Relaxed structures from a DFT study of interstitial H in amorphous In-Ga-Zn oxide (In:Ga:Zn = 2:1:1)

They can include metastable forms and reference structures, such as a clean host or a free molecule. Learned potentials proposed many of the starting structures, and made any amorphous part.

A periodic cell (Ga18HIn36O99Zn18, charge -1), relaxed in r2SCAN:
172
Lattice="13.1901 0 0 0 13.1901 0 0 0 13.1901" pbc="T T T"
O 1.29 10.57 0.014
O 12.914 12.993 0.029
O 1.953 1.314 0.117
O 6.482 4.101 0.125
In 7.057 2.095 0.21
O 4.38 6.49 0.21
O 10.985 1.84 0.338
O 2.86 4.202 0.339
O 10.001 11.436 0.436
Ga 9.312 4.894 0.57
In 5.688 11.563 0.602
O 11.128 4.979 0.716
Zn 4.712 4.494 0.808
In 9.917 9.466 0.797
O 4.758 2.307 1.024
Zn 7.15 7.336 1.007
O 11.924 8.809 0.957
O 4.186 10.108 1.096
Ga 1.943 2.898 1.161
O 0.132 3.276 1.165
O 8.681 3.229 1.263
O 2.043 6.942 1.492
Zn 12.395 1.573 1.63
In 3.857 8.101 1.57
In 0.599 11.894 1.602
O 8.234 5.824 1.868
H 1.117 9.263 1.95
Zn 9.819 1.828 1.982
O 8.511 8.516 1.976
O 4.472 12.85 2.008
O 7.12 1.092 2.112
O 7.117 11.323 2.138
Ga 5.282 1.253 2.414
O 5.822 7.896 2.492
In 11.977 4.575 2.594
Ga 12.895 9.141 2.59
O 9.759 0.053 2.744
In 7.414 4.058 2.772
O 5.437 4.666 2.834
Zn 6.96 9.523 2.84
O 12.319 10.911 2.825
Ga 7.997 12.779 2.845
O 13.147 0.367 2.893
O 2.465 2.47 2.858
O 2.011 11.37 2.972
O 11.226 2.689 3.06
Ga 3.593 12.104 3.432
In 1.685 6.646 3.534
In 9.075 6.975 3.485
O 3.122 8.252 3.543
O 0.549 4.859 3.663
O 10.735 5.733 3.799
O 13.159 7.843 3.842
In 11.426 12.549 3.896
Zn 1.328 1.343 3.961
O 5.163 1.986 4.046
In 3.785 3.603 3.998
In 5.261 6.53 3.996
O 4.674 10.832 4.233
O 8.293 2.999 4.29
O 10.303 8.426 4.25
O 3.394 5.6 4.393
O 2.709 0.031 4.715
O 7.357 9.794 4.724
O 7.546 12.975 4.657
Zn 10.227 2.751 4.754
O 7.328 6.557 4.791
Zn 1.273 11.656 4.761
Ga 3.685 9.359 4.856
In 11.741 7.149 5.199
Zn 9.293 9.714 5.15
In 6.783 1.94 5.334
O 10.3 11.315 5.291
O 10.684 0.897 5.403
O 0.636 2.115 5.57
In 0.279 4.137 5.615
O 4.779 7.951 5.576
In 6.215 11.46 5.56
O 12.893 12.272 5.613
O 2.29 10.244 5.677
O 3.186 2.975 5.934
O 11.457 3.627 6.026
O 5.984 3.851 6.147
In 9.172 12.912 6.219
O 5.278 0.096 6.315
O 0.223 6.107 6.267
In 6.872 8.417 6.263
Zn 12.374 1.133 6.362
Zn 7.345 5.29 6.445
In 3.319 0.906 6.556
O 10.407 6.453 6.682
O 12.099 8.731 6.833
In 11.877 10.818 6.756
O 7.834 1.308 7.025
O 8.789 9.06 7.013
O 5.513 10.015 7.025
Ga 4.406 3.736 7.098
O 8.755 4.153 7.086
Ga 10.51 4.711 7.152
O 7.661 11.761 7.206
O 6.481 6.789 7.522
In 4.214 7.207 7.468
Zn 0.481 7.566 7.502
In 2.143 10.5 7.675
Zn 10.201 7.923 7.827
O 2.318 8.252 7.766
O 10.429 11.956 7.932
O 3.888 5.229 8.019
O 2.485 12.723 7.968
In 6.38 0.046 8.069
O 4.45 2.156 8.104
O 12.665 1.117 8.262
O 0.156 10.938 8.367
In 8.233 2.708 8.534
In 8.731 10.476 8.596
O 11.251 4.459 8.847
Zn 0.604 12.917 8.822
O 9.975 1.672 8.957
In 5.294 10.066 9.104
Zn 7.097 7.3 9.335
O 4.579 8.138 9.285
O 10.532 9.314 9.303
Ga 10.114 13.098 9.356
In 11.875 2.552 9.514
O 9.048 7.02 9.507
O 0.343 7.884 9.518
O 3.078 10.424 9.526
Zn 12.496 9.664 9.621
O 5.432 12.113 9.588
O 6.696 1.411 9.655
O 7.236 9.341 9.66
Ga 4.979 2.197 9.866
O 8.071 4.208 9.857
Zn 4.242 5.313 9.938
O 8.589 12.184 9.856
In 2.52 8.301 10.054
In 3.288 12.459 10.142
In 9.879 5.173 10.352
O 1.254 12.841 10.64
O 5.127 3.788 10.663
O 5.91 6.419 10.654
Ga 10.024 8.129 10.676
O 3.779 1.204 10.78
O 3.08 6.442 10.938
O 10.996 0.208 10.971
O 11.229 6.776 11.038
Ga 13.033 6.801 10.988
In 7.114 12.89 11.137
O 13.15 2.289 11.231
O 10.674 3.319 11.252
In 6.884 4.769 11.425
O 12.218 10.089 11.508
O 0.413 5.234 11.74
Zn 7.438 9.411 11.681
O 3.608 8.911 11.826
Ga 10.147 1.644 11.94
Ga 4.888 7.458 11.873
Ga 0.734 0.796 11.955
O 8.383 1.286 12.002
O 0.91 7.86 12.099
O 9.247 8.863 12.102
O 6.811 11.114 12.148
O 8.757 5.515 12.168
In 11.416 11.849 12.301
O 3.733 12 12.264
In 12.328 3.78 12.559
O 6.376 8.203 12.721
O 5.959 0.388 12.764
In 3.924 0.905 12.841
In 2.149 6.031 12.819
Ga 3.08 10.38 12.818
Ga 0.023 9.247 12.855

A periodic cell (Ga18HIn36O99Zn18, charge -1), relaxed in HSE06:
172
Lattice="13.1901 0 0 0 13.1901 0 0 0 13.1901" pbc="T T T"
O 1.306 10.563 0.035
O 12.95 12.976 0.023
O 1.975 1.342 0.091
O 6.46 4.073 0.058
In 7.052 2.093 0.207
O 4.375 6.511 0.204
O 10.953 1.767 0.355
O 2.857 4.227 0.354
O 10.024 11.406 0.449
Ga 9.292 4.877 0.566
In 5.696 11.564 0.611
O 11.109 4.946 0.711
Zn 4.721 4.494 0.798
In 9.926 9.445 0.783
O 4.759 2.291 1.024
Zn 7.15 7.341 1.016
O 11.925 8.817 0.968
O 0.128 3.27 1.148
O 4.207 10.091 1.065
Ga 1.944 2.909 1.151
O 8.648 3.228 1.274
O 2.058 6.955 1.485
Zn 12.382 1.59 1.648
In 3.858 8.106 1.58
In 0.6 11.891 1.615
O 8.236 5.812 1.876
Zn 9.796 1.812 1.982
O 8.528 8.506 1.974
H 1.117 9.278 1.95
O 4.492 12.842 2.029
O 7.135 1.069 2.094
O 7.116 11.316 2.141
Ga 5.305 1.245 2.406
O 5.816 7.891 2.497
In 11.953 4.584 2.585
Ga 12.896 9.145 2.597
O 9.759 0.038 2.774
In 7.428 4.063 2.803
O 5.462 4.66 2.83
Zn 6.982 9.515 2.844
O 12.334 10.916 2.84
Ga 8 12.765 2.849
O 13.142 0.368 2.897
O 2.457 2.494 2.851
O 11.203 2.707 3.046
O 2.017 11.398 2.977
Ga 3.598 12.117 3.448
In 1.68 6.651 3.507
In 9.073 6.971 3.486
O 3.112 8.262 3.542
O 0.513 4.891 3.648
O 10.736 5.753 3.788
O 13.158 7.846 3.844
In 11.434 12.542 3.906
Zn 1.335 1.357 3.967
O 5.197 1.996 4.03
In 3.798 3.593 3.982
In 5.264 6.525 3.988
O 8.281 2.988 4.303
O 3.401 5.593 4.334
O 10.278 8.408 4.279
O 4.665 10.844 4.258
O 2.719 0.044 4.73
O 7.355 9.786 4.732
O 7.544 12.961 4.658
Zn 10.228 2.736 4.755
O 7.319 6.541 4.778
Zn 1.285 11.659 4.774
Ga 3.68 9.362 4.856
In 11.74 7.16 5.199
Zn 9.293 9.716 5.175
O 10.31 11.314 5.304
O 10.691 0.887 5.412
In 6.779 1.936 5.354
O 0.611 2.164 5.544
In 0.234 4.167 5.589
O 4.769 7.945 5.57
In 6.222 11.458 5.561
O 12.893 12.266 5.617
O 2.302 10.251 5.697
O 3.214 2.951 5.903
O 11.435 3.643 6.025
O 5.985 3.829 6.178
In 9.177 12.905 6.204
O 5.309 0.1 6.341
O 0.211 6.112 6.268
In 6.862 8.42 6.261
Zn 12.385 1.153 6.364
Zn 7.328 5.285 6.455
In 3.355 0.897 6.566
O 10.442 6.453 6.702
O 12.098 8.754 6.831
In 11.881 10.832 6.77
O 7.854 1.299 7.023
O 8.77 9.055 7.027
O 5.534 10.013 7.018
Ga 4.387 3.735 7.091
O 8.748 4.163 7.11
Ga 10.502 4.714 7.166
O 7.681 11.749 7.187
O 6.476 6.802 7.511
In 4.205 7.214 7.454
Zn 0.473 7.576 7.506
In 2.13 10.506 7.685
Zn 10.191 7.925 7.829
O 2.316 8.258 7.769
O 10.423 11.948 7.948
O 3.879 5.244 7.988
O 2.496 12.724 7.962
In 6.431 0.014 8.079
O 4.392 2.169 8.105
O 12.678 1.141 8.265
O 0.156 10.947 8.373
In 8.247 2.699 8.531
In 8.728 10.472 8.595
Zn 0.625 12.941 8.818
O 11.232 4.436 8.861
O 9.975 1.665 8.982
In 5.295 10.065 9.083
Zn 7.084 7.312 9.331
O 4.58 8.144 9.256
O 10.52 9.309 9.316
Ga 10.092 13.089 9.365
In 11.868 2.544 9.524
O 9.034 7.003 9.519
O 0.355 7.897 9.537
O 3.091 10.429 9.509
O 6.687 1.41 9.628
Zn 12.49 9.672 9.64
O 5.437 12.101 9.575
O 7.229 9.355 9.661
Ga 4.975 2.196 9.841
O 8.539 12.204 9.816
O 8.09 4.175 9.871
Zn 4.213 5.326 9.924
In 2.536 8.297 10.033
In 3.304 12.456 10.139
In 9.874 5.16 10.364
O 5.131 3.801 10.593
O 1.284 12.869 10.63
O 5.893 6.428 10.656
Ga 10.014 8.11 10.673
O 3.815 1.188 10.782
O 3.038 6.44 10.917
O 10.959 0.177 10.986
O 11.231 6.766 11.015
Ga 13.035 6.806 10.997
In 7.106 12.897 11.146
O 13.131 2.277 11.237
O 10.68 3.309 11.276
In 6.872 4.77 11.387
O 12.233 10.114 11.528
Zn 7.446 9.431 11.685
O 0.41 5.238 11.75
O 3.607 8.909 11.801
Ga 10.137 1.634 11.946
Ga 4.903 7.476 11.884
Ga 0.749 0.799 11.956
O 8.369 1.291 11.996
O 0.888 7.851 12.127
O 9.253 8.856 12.098
O 8.744 5.495 12.165
O 6.827 11.134 12.167
In 11.428 11.86 12.33
O 3.732 11.999 12.259
In 12.339 3.786 12.551
O 6.394 8.206 12.717
O 5.958 0.385 12.77
In 3.933 0.899 12.834
In 2.152 6.045 12.815
Ga 3.088 10.377 12.806
Ga 0.029 9.255 12.868

A periodic cell (Ga18HIn36O99Zn18, charge -1), relaxed in r2SCAN:
172
Lattice="13.1901 0 0 0 13.1901 0 0 0 13.1901" pbc="T T T"
O 12.988 12.895 0.014
O 1.947 1.346 0.111
O 6.493 4.077 0.109
In 7.059 2.072 0.177
O 4.374 6.49 0.242
O 11.077 1.82 0.321
O 2.872 4.232 0.343
O 1.273 10.316 0.329
O 9.961 11.506 0.338
Ga 9.351 4.906 0.526
In 5.695 11.556 0.584
O 11.161 4.99 0.7
In 9.747 9.552 0.654
Zn 4.728 4.497 0.81
O 4.745 2.296 1.006
Zn 7.13 7.317 0.963
O 11.762 8.873 1.058
O 4.225 10.111 1.088
Ga 1.973 2.92 1.161
O 8.729 3.219 1.188
O 0.164 3.33 1.19
O 2.024 6.996 1.594
In 3.873 8.102 1.583
Zn 12.437 1.645 1.696
In 0.56 11.847 1.664
O 8.268 5.828 1.822
Zn 9.866 1.843 1.939
O 8.486 8.533 1.922
O 4.459 12.851 1.988
O 7.117 1.111 2.095
O 7.158 11.337 2.102
Ga 5.274 1.253 2.403
O 5.863 7.89 2.466
In 12.03 4.639 2.587
O 9.776 0.083 2.723
In 7.464 4.03 2.696
O 5.511 4.642 2.789
Zn 6.925 9.543 2.815
Ga 8.013 12.806 2.823
O 13.155 0.37 2.903
O 2.464 2.502 2.868
Ga 11.974 9.128 2.92
O 12.245 10.942 2.875
O 11.24 2.748 3.041
O 1.994 11.32 3.003
In 9.094 7.03 3.412
Ga 3.588 12.08 3.41
O 3.18 8.417 3.494
O 10.756 5.848 3.737
In 1.733 6.845 3.72
O 0.49 5.025 3.781
O 13.068 7.98 3.764
In 11.427 12.619 3.929
Zn 1.364 1.342 3.967
O 5.168 1.975 4.04
In 3.823 3.618 3.989
In 5.359 6.511 3.966
O 10.443 8.619 3.985
O 4.732 10.866 4.206
O 8.31 3.001 4.253
O 3.528 5.607 4.347
O 7.579 12.99 4.64
O 2.725 0.028 4.696
Zn 10.22 2.762 4.736
O 7.4 9.804 4.683
O 7.419 6.618 4.759
Zn 1.299 11.646 4.801
Ga 3.756 9.394 4.879
Zn 9.32 9.752 5.081
In 11.822 7.083 5.205
In 6.798 1.966 5.314
O 10.326 11.335 5.291
O 10.696 0.912 5.405
O 4.836 7.953 5.541
In 6.25 11.488 5.539
O 0.654 2.105 5.573
In 0.265 4.119 5.644
H 1.725 7.2 5.553
O 12.913 12.272 5.636
O 2.384 10.301 5.714
O 3.217 2.977 5.931
O 11.428 3.618 5.991
O 6.02 3.87 6.138
In 6.909 8.43 6.239
In 9.184 12.927 6.228
O 5.292 0.104 6.303
Zn 12.389 1.135 6.372
Zn 7.407 5.311 6.431
In 3.334 0.909 6.544
O 10.258 6.499 6.526
O 13.029 5.907 6.613
O 12.114 8.707 6.78
In 11.896 10.807 6.772
O 8.849 9.095 6.932
O 7.841 1.322 7.007
O 5.54 10.025 6.971
Ga 4.441 3.74 7.091
O 8.8 4.171 7.072
Ga 10.559 4.783 7.103
O 7.673 11.78 7.207
In 4.21 7.201 7.407
Zn 0.605 7.508 7.383
O 6.504 6.789 7.477
In 2.142 10.519 7.696
Zn 10.247 7.932 7.757
O 2.34 8.279 7.809
O 10.446 11.962 7.922
O 3.902 5.232 8.012
O 2.488 12.743 7.973
In 6.377 0.072 8.062
O 4.496 2.156 8.098
O 12.675 1.129 8.266
O 0.156 10.925 8.394
In 8.266 2.725 8.5
In 8.761 10.474 8.562
O 11.222 4.461 8.824
Zn 0.614 12.933 8.828
O 9.981 1.661 8.953
In 5.304 10.069 9.043
O 4.61 8.13 9.24
Zn 7.084 7.274 9.303
O 10.576 9.302 9.262
O 9.052 7.008 9.439
Ga 10.131 13.09 9.359
In 11.871 2.565 9.505
O 3.119 10.43 9.519
O 0.396 7.87 9.554
O 7.247 9.332 9.58
O 5.452 12.107 9.577
O 6.722 1.405 9.665
Zn 12.544 9.614 9.659
O 8.059 4.199 9.844
Ga 4.998 2.19 9.87
Zn 4.228 5.313 9.935
O 8.63 12.148 9.867
In 2.554 8.295 10.028
In 3.3 12.447 10.151
In 9.869 5.164 10.324
O 5.905 6.412 10.642
Ga 10.027 8.105 10.606
O 1.255 12.821 10.643
O 5.115 3.784 10.663
O 3.8 1.185 10.781
O 11.034 0.204 10.96
O 3.114 6.462 10.99
O 11.225 6.761 11.008
Ga 13.037 6.76 10.98
In 7.14 12.866 11.124
O 13.149 2.266 11.225
O 10.676 3.314 11.252
In 6.878 4.764 11.412
Zn 7.359 9.373 11.585
O 12.247 10.033 11.567
O 0.444 5.19 11.708
O 3.536 8.904 11.847
Ga 10.18 1.628 11.946
Ga 4.833 7.425 11.867
Ga 0.742 0.783 11.959
O 8.42 1.241 12.019
O 9.191 8.858 11.991
O 8.757 5.528 12.138
O 6.818 11.088 12.132
O 0.792 7.762 12.232
In 11.464 11.835 12.269
O 3.625 11.982 12.29
In 12.353 3.764 12.554
O 5.952 0.361 12.74
O 6.338 8.192 12.684
In 3.911 0.881 12.847
In 2.111 6.069 12.903
Ga 3.027 10.35 12.882
Ga 13.123 9.152 12.979

A periodic cell (Ga18HIn36O99Zn18, charge -1), relaxed in HSE06:
172
Lattice="13.1901 0 0 0 13.1901 0 0 0 13.1901" pbc="T T T"
O 13.037 12.921 0.033
O 1.994 1.404 0.074
In 7.052 2.119 0.252
O 4.393 6.512 0.276
O 1.351 10.338 0.297
O 10.903 1.714 0.415
O 2.834 4.303 0.472
Ga 9.264 4.832 0.514
O 10.052 11.436 0.461
In 5.783 11.59 0.638
O 11.081 4.902 0.726
In 9.874 9.475 0.65
Zn 4.751 4.474 0.83
Zn 7.183 7.339 0.969
O 11.912 8.796 1.036
O 4.763 2.282 1.071
O 4.28 10.149 1.076
Ga 1.928 2.925 1.173
O 0.103 3.264 1.185
O 8.578 3.272 1.351
O 1.967 7.219 1.354
In 3.921 8.164 1.566
Zn 12.34 1.579 1.692
In 0.588 11.829 1.675
O 8.294 5.871 1.753
O 8.567 8.539 1.945
O 4.497 12.831 2.024
O 7.159 0.982 2.065
Zn 9.741 1.866 2.067
O 7.193 11.283 2.154
Ga 5.35 1.214 2.425
O 5.877 7.89 2.474
In 11.978 4.572 2.582
O 9.818 0.06 2.821
O 5.522 4.609 2.786
O 13.152 0.341 2.897
O 2.417 2.476 2.863
Ga 12.088 9.09 2.906
Zn 6.986 9.502 2.863
O 12.288 10.899 2.851
Ga 8.075 12.74 2.85
In 7.547 4.27 3.024
O 2.027 11.29 3.002
O 11.205 2.729 3.103
In 9.169 7.018 3.333
In 1.717 6.779 3.407
Ga 3.604 12.069 3.422
O 3.152 8.349 3.491
O 0.508 5.034 3.652
O 10.8 5.844 3.745
O 0.003 7.967 3.81
In 3.829 3.586 3.888
In 5.337 6.486 3.928
Zn 1.36 1.283 3.983
O 5.201 1.961 4.041
O 10.529 8.584 3.972
In 11.488 12.576 3.982
O 3.424 5.61 4.079
O 4.732 10.832 4.21
O 8.324 2.865 4.284
O 7.494 6.069 4.424
O 7.583 12.933 4.65
O 7.421 9.689 4.742
O 2.736 13.173 4.723
Zn 10.218 2.735 4.831
Zn 1.358 11.493 4.826
Ga 3.801 9.334 4.867
Zn 9.356 9.679 5.139
In 11.832 7.109 5.197
O 10.312 11.31 5.297
In 6.785 1.883 5.361
O 10.735 0.889 5.466
O 0.683 2.166 5.546
O 4.954 7.914 5.487
In 6.259 11.476 5.515
In 0.373 4.178 5.556
O 12.951 12.119 5.581
O 3.253 3.006 5.823
O 2.448 10.183 5.808
H 2.371 7.243 5.869
O 11.566 3.588 6.062
In 9.198 12.889 6.221
O 5.34 0.122 6.331
O 6.093 3.755 6.256
Zn 12.308 1.482 6.44
Zn 7.502 5.214 6.388
O 0.115 6.05 6.368
In 6.819 8.514 6.419
In 3.364 0.909 6.53
O 10.423 6.441 6.613
O 11.966 8.758 6.752
In 11.857 10.849 6.802
O 7.887 1.246 7.029
Ga 4.423 3.749 7.046
O 8.92 4.032 6.978
O 8.845 9.086 6.985
O 5.491 10.086 6.955
In 3.559 7.239 7.142
Ga 10.614 4.721 7.167
O 7.682 11.709 7.165
O 6.878 6.741 7.391
Zn 0.202 7.518 7.637
O 3.876 5.296 7.841
Zn 10.217 7.915 7.817
In 2.036 10.54 7.768
O 10.41 11.997 7.951
O 2.47 12.736 7.958
O 4.293 2.179 8.061
In 6.45 13.166 8.086
O 1.849 8.418 8.191
O 12.712 1.249 8.289
O 0.069 10.989 8.446
In 8.255 2.706 8.47
In 8.72 10.479 8.599
Zn 0.616 13.006 8.805
O 11.274 4.481 8.9
O 4.421 8.047 8.865
O 9.981 1.696 9.013
In 5.219 10.003 9.009
Zn 7.202 7.238 9.227
O 10.439 9.401 9.373
Ga 10.061 13.116 9.381
O 9.165 7.006 9.466
O 12.764 7.715 9.452
O 3.147 10.463 9.535
O 6.653 1.445 9.588
In 11.861 2.573 9.585
O 7.155 9.315 9.571
O 5.445 12.07 9.566
O 8.09 4.264 9.715
Zn 4.344 5.571 9.689
Zn 12.417 9.669 9.691
Ga 4.937 2.246 9.775
O 8.484 12.25 9.778
In 2.607 8.348 10.137
In 3.324 12.495 10.133
O 5.111 3.922 10.339
In 9.873 5.161 10.382
O 5.958 6.527 10.596
O 1.29 12.91 10.614
Ga 10.054 8.105 10.68
O 3.866 1.217 10.798
O 10.937 0.185 11.006
O 3.208 6.502 10.982
Ga 12.876 6.775 11.006
In 7.064 12.935 11.131
O 13.123 2.289 11.291
O 10.671 3.309 11.317
In 6.83 4.735 11.252
O 11.092 6.731 11.373
Zn 7.352 9.429 11.594
O 12.243 10.108 11.617
O 0.406 5.289 11.806
O 3.709 8.968 11.82
Ga 4.919 7.419 11.923
O 0.911 7.939 11.86
Ga 0.782 0.811 11.969
O 8.338 1.331 11.991
Ga 10.113 1.63 11.988
O 9.166 8.873 12.03
O 8.674 5.402 12.114
O 6.858 11.153 12.156
In 11.464 11.893 12.349
O 3.612 12.039 12.262
In 12.339 3.802 12.58
O 6.379 8.225 12.724
O 5.955 0.374 12.795
In 2.178 6.082 12.809
In 3.944 0.906 12.859
Ga 0.041 9.178 12.906
Ga 3.111 10.4 12.859
O 6.361 4.011 13.067

A periodic cell (Ga18HIn36O99Zn18, charge -1), relaxed in r2SCAN:
172
Lattice="13.1901 0 0 0 13.1901 0 0 0 13.1901" pbc="T T T"
O 12.994 12.924 0.013
O 1.956 1.368 0.059
In 7.012 2.066 0.186
O 6.462 4.098 0.16
O 11.043 1.828 0.311
O 4.316 6.57 0.316
O 1.277 10.327 0.331
O 2.836 4.31 0.446
O 10.02 11.47 0.412
Ga 9.331 4.899 0.53
In 5.694 11.554 0.601
O 11.144 4.98 0.681
In 9.785 9.517 0.703
Zn 4.7 4.55 0.825
O 4.71 2.268 0.971
Zn 7.103 7.34 1.006
O 11.811 8.842 1.147
O 4.188 10.127 1.098
Ga 1.974 2.909 1.153
O 8.696 3.221 1.189
O 0.155 3.299 1.172
Zn 12.433 1.595 1.623
O 1.976 7.165 1.574
In 0.561 11.849 1.657
O 8.254 5.834 1.83
In 3.829 8.189 1.751
Zn 9.848 1.861 1.933
O 8.489 8.527 1.971
O 4.436 12.807 2.017
O 7.067 1.102 2.099
O 7.141 11.335 2.129
Ga 5.208 1.237 2.393
O 5.82 7.907 2.532
In 12.011 4.602 2.553
O 9.757 0.1 2.708
In 7.41 4.043 2.677
O 5.45 4.669 2.828
Ga 7.996 12.817 2.83
O 13.162 0.376 2.878
O 2.477 2.49 2.863
Zn 6.929 9.547 2.854
O 12.272 10.968 2.932
O 11.231 2.735 3.038
Ga 12.038 9.152 2.994
O 1.967 11.274 3.022
In 9.111 7.025 3.422
Ga 3.579 11.993 3.429
In 1.691 6.782 3.607
O 0.522 5.019 3.666
O 10.821 5.898 3.705
O 3.07 8.414 3.752
In 11.388 12.691 3.945
Zn 1.353 1.353 3.957
O 5.149 1.98 4.027
In 3.799 3.622 4.021
In 5.34 6.488 4.02
O 0.006 8.089 3.957
O 10.509 8.607 4.025
O 8.284 3.036 4.231
O 4.718 10.797 4.253
O 3.406 5.633 4.359
O 7.596 12.986 4.65
Zn 10.196 2.798 4.726
O 7.459 9.769 4.697
Zn 1.115 11.781 4.707
O 2.682 13.155 4.695
O 7.451 6.58 4.761
H 0.635 9.323 5.082
Zn 9.368 9.755 5.125
Ga 3.768 9.398 5.173
In 6.804 1.944 5.283
In 11.789 7.092 5.257
O 10.366 11.34 5.304
O 10.611 0.994 5.428
O 0.629 2.175 5.518
In 6.301 11.45 5.532
In 0.3 4.171 5.583
O 4.913 7.854 5.594
O 12.811 12.539 5.637
O 0.69 10.114 5.669
O 11.458 3.713 5.933
O 3.219 2.943 5.954
O 5.974 3.893 6.045
O 5.287 0.047 6.261
O 0.231 6.111 6.294
In 6.977 8.362 6.255
In 9.211 12.923 6.281
Zn 12.375 1.19 6.368
Zn 7.4 5.259 6.431
In 3.343 0.865 6.52
O 10.283 6.426 6.577
In 12.03 10.793 6.709
O 11.979 8.598 6.928
O 7.791 1.319 7.012
O 8.881 9.063 6.956
O 5.675 9.965 6.957
Ga 4.472 3.684 7.102
O 8.763 4.073 7.063
Ga 10.49 4.701 7.12
O 7.699 11.784 7.233
In 2.295 10.36 7.303
In 4.267 7.088 7.441
O 6.561 6.722 7.518
Zn 0.44 7.556 7.588
O 2.329 8.067 7.729
Zn 10.236 7.893 7.822
O 10.488 11.932 7.932
O 2.492 12.708 7.891
In 6.339 0.062 8.042
O 4.602 2.094 8.074
O 3.948 5.139 8.075
O 12.72 1.133 8.259
O 0.238 10.87 8.351
In 8.242 2.664 8.548
In 8.787 10.456 8.581
Zn 0.619 12.835 8.726
O 11.236 4.439 8.808
O 9.986 1.626 8.943
In 5.312 10.043 9.003
O 4.642 8.096 9.213
Zn 7.075 7.264 9.349
O 3.101 10.375 9.315
O 10.563 9.325 9.358
Ga 10.155 13.052 9.364
In 11.884 2.529 9.502
O 9.063 7.004 9.466
O 0.39 7.894 9.6
O 7.253 9.318 9.614
O 5.447 12.074 9.56
O 6.729 1.362 9.687
Zn 12.542 9.699 9.665
O 8.047 4.189 9.842
Ga 5.003 2.151 9.875
In 2.585 8.311 9.944
O 8.664 12.113 9.91
Zn 4.221 5.283 10.007
In 3.25 12.37 10.052
In 9.869 5.149 10.321
O 1.226 12.797 10.594
O 3.771 1.126 10.708
O 5.112 3.732 10.71
O 5.889 6.402 10.707
Ga 10.033 8.099 10.657
O 11.029 0.208 10.976
O 3.113 6.485 11.004
O 11.227 6.734 11.022
Ga 13.036 6.767 11.015
In 7.137 12.839 11.117
O 13.156 2.271 11.218
O 10.676 3.304 11.233
In 6.874 4.742 11.433
Zn 7.372 9.365 11.611
O 12.236 10.028 11.61
O 0.46 5.197 11.73
O 3.552 8.947 11.773
Ga 0.753 0.771 11.91
Ga 10.15 1.632 11.936
Ga 4.813 7.454 11.919
O 8.39 1.251 12.028
O 8.748 5.499 12.134
O 9.182 8.784 12.074
O 6.849 11.084 12.174
O 3.603 11.96 12.229
O 0.774 7.762 12.271
In 11.462 11.845 12.285
In 12.356 3.762 12.535
O 5.935 0.341 12.728
O 6.325 8.213 12.727
In 3.897 0.85 12.774
In 2.119 6.131 12.917
Ga 3.022 10.341 12.854
Ga 13.124 9.157 13.017
